Relaxed crystal structures

PbEuCl4 (P4/mmm), relaxed in r2SCAN+rVV10:
{"group": "P4/mmm", "cell": {"a": 4.892, "c": 6.934}, "sites": [["Pb", "1a", 0, 0, 0], ["Eu", "1d", 0.5, 0.5, 0.5], ["Cl", "4i", 0, 0.5, 0.2527]]}

EuCl3 (P63/m), relaxed in r2SCAN+rVV10:
{"group": "P6_3/m", "cell": {"a": 7.357, "c": 4.193}, "sites": [["Eu", "2c", "1/3", "2/3", 0.25], ["Cl", "6h", 0.3862, 0.3016, 0.25]]}

EuCl9 (P1), relaxed in r2SCAN+rVV10:
{"group": "P1", "cell": {"a": 3.789, "b": 8.945, "c": 16.335, "alpha": 90.37, "beta": 91.41, "gamma": 90.81}, "sites": [["Eu", "1a", 0, 0, 0], ["Eu", "1a", 0.0101, 0.4965, 0.531], ["Cl", "1a", 0.0117, 0.0942, 0.5348], ["Cl", "1a", 0.0862, 0.6744, 0.0833], ["Cl", "1a", 0.1124, 0.0045, 0.8109], ["Cl", "1a", 0.1442, 0.6725, 0.6989], ["Cl", "1a", 0.1629, 0.62, 0.3358], ["Cl", "1a", 0.4878, 0.3836, 0.4233], ["Cl", "1a", 0.4899, 0.8242, 0.9235], ["Cl", "1a", 0.4976, 0.9671, 0.1218], ["Cl", "1a", 0.5151, 0.7193, 0.5349], ["Cl", "1a", 0.5189, 0.2154, 0.9623], ["Cl", "1a", 0.5287, 0.3666, 0.6301], ["Cl", "1a", 0.8603, 0.4983, 0.0226], ["Cl", "1a", 0.867, 0.1569, 0.7389], ["Cl", "1a", 0.9458, 0.8005, 0.2805], ["Cl", "1a", 0.9653, 0.3035, 0.1657], ["Cl", "1a", 0.9696, 0.5659, 0.7978], ["Cl", "1a", 0.9933, 0.995, 0.4241], ["Cl", "1a", 0.9999, 0.1889, 0.2706]]}

LaCl9 (P3), relaxed in r2SCAN+rVV10:
{"group": "P3", "cell": {"a": 9.315, "c": 3.984}, "sites": [["La", "1a", 0, 0, 0], ["Cl", "3d", 0.3872, 0.1163, -0.1141], ["Cl", "3d", 0.7615, 0.9525, 0.5004], ["Cl", "3d", 0.4624, -0.0284, 0.1093]]}

PbCl4 (P-43m), relaxed in r2SCAN+rVV10:
{"group": "P-43m", "cell": {"a": 5.294}, "sites": [["Pb", "1a", 0, 0, 0], ["Cl", "4e", 0.2616, 0.2616, 0.2616]]}

EuCl2 (Fm-3m), relaxed in r2SCAN+rVV10:
{"group": "Fm-3m", "cell": {"a": 6.894}, "sites": [["Eu", "4a", 0, 0, 0], ["Cl", "8c", 0.25, 0.25, 0.25]]}

EuCl9 (R-3), relaxed in r2SCAN+rVV10:
{"group": "R-3", "cell": {"a": 12.012, "c": 6.823}, "sites": [["Eu", "3a", 0, 0, 0], ["Cl", "9e", 0.5, 0, 0], ["Cl", "18f", 0.8179, 0.7932, 0.2031]]}

PbCl6 (P4/mmm), relaxed in r2SCAN+rVV10:
{"group": "P4/mmm", "cell": {"a": 5.17, "c": 7.635}, "sites": [["Pb", "1a", 0, 0, 0], ["Cl", "4i", 0, 0.5, 0.2009], ["Cl", "2e", 0, 0.5, 0.5]]}

EuCl5 (Cmmm), relaxed in r2SCAN+rVV10:
{"group": "Cmmm", "cell": {"a": 7.897, "b": 7.452, "c": 5.609}, "sites": [["Eu", "2a", 0, 0, 0], ["Cl", "4e", 0.25, 0.25, 0], ["Cl", "2d", 0, 0, 0.5], ["Cl", "4h", 0.3735, 0, 0.5]]}
